Relaxed crystal structures

Zr4FeNi (I422), relaxed in r2SCAN:
{"group": "I422", "cell": {"a": 6.38, "c": 5.504}, "sites": [["Zr", "8j", 0.1705, 0.6705, 0.25], ["Fe", "2a", 0, 0, 0], ["Ni", "2b", 0, 0, 0.5]]}

Fe4ZrN5 (I-4), relaxed in r2SCAN:
{"group": "I-4", "cell": {"a": 7.208, "c": 4.535}, "sites": [["Zr", "2a", 0, 0, 0], ["Fe", "8g", 0.1942, 0.4028, 0.9993], ["N", "8g", 0.1053, 0.2114, 0.2638], ["N", "2d", 0, 0.5, 0.75]]}

Fe4ZrN5 (I-4), no spin, relaxed in r2SCAN:
{"group": "I-4", "cell": {"a": 6.889, "c": 4.301}, "sites": [["Zr", "2a", 0, 0, 0], ["Fe", "8g", 0.1863, 0.4097, 1.0102], ["N", "8g", 0.1214, 0.2154, 0.2861], ["N", "2d", 0, 0.5, 0.75]]}

Mn4FeNi5 (P4/m), relaxed in r2SCAN:
{"group": "P4/m", "cell": {"a": 6.345, "c": 3.052}, "sites": [["Fe", "1a", 0, 0, 0], ["Mn", "4j", 0.1991, 0.4018, 0], ["Ni", "1d", 0.5, 0.5, 0.5], ["Ni", "4k", 0.2905, 0.0978, 0.5]]}

Fe4ZrN5 (I-4m2), relaxed in r2SCAN:
{"group": "I-4m2", "cell": {"a": 3.28, "c": 21.92}, "sites": [["Zr", "2a", 0, 0, 0], ["Fe", "4e", 0, 0, 0.3917], ["Fe", "4e", 0, 0, 0.2026], ["N", "4f", 0, 0.5, 0.0578], ["N", "4f", 0, 0.5, 0.6542], ["N", "2c", 0, 0.5, 0.25]]}

Fe4ZrN5 (P3m1), relaxed in r2SCAN:
{"group": "P3m1", "cell": {"a": 3.197, "c": 12.851}, "sites": [["N", "1a", 0, 0, 0], ["Zr", "1c", "2/3", "1/3", 0.0822], ["N", "1b", "1/3", "2/3", 0.1897], ["Fe", "1a", 0, 0, 0.2653], ["N", "1a", 0, 0, 0.4115], ["Fe", "1c", "2/3", "1/3", 0.4566], ["N", "1c", "2/3", "1/3", 0.6062], ["Fe", "1b", "1/3", "2/3", 0.6533], ["N", "1b", "1/3", "2/3", 0.8032], ["Fe", "1a", 0, 0, 0.8499]]}

Fe4ZrN5 (R3m), relaxed in r2SCAN:
{"group": "R3m", "cell": {"a": 3.206, "c": 38.783}, "sites": [["N", "3a", 0, 0, 0], ["Zr", "3a", 0, 0, 0.3601], ["N", "3a", 0, 0, 0.729], ["Fe", "3a", 0, 0, 0.0877], ["N", "3a", 0, 0, 0.1367], ["Fe", "3a", 0, 0, 0.8186], ["N", "3a", 0, 0, 0.8688], ["Fe", "3a", 0, 0, 0.2177], ["N", "3a", 0, 0, 0.2678], ["Fe", "3a", 0, 0, 0.9499]]}
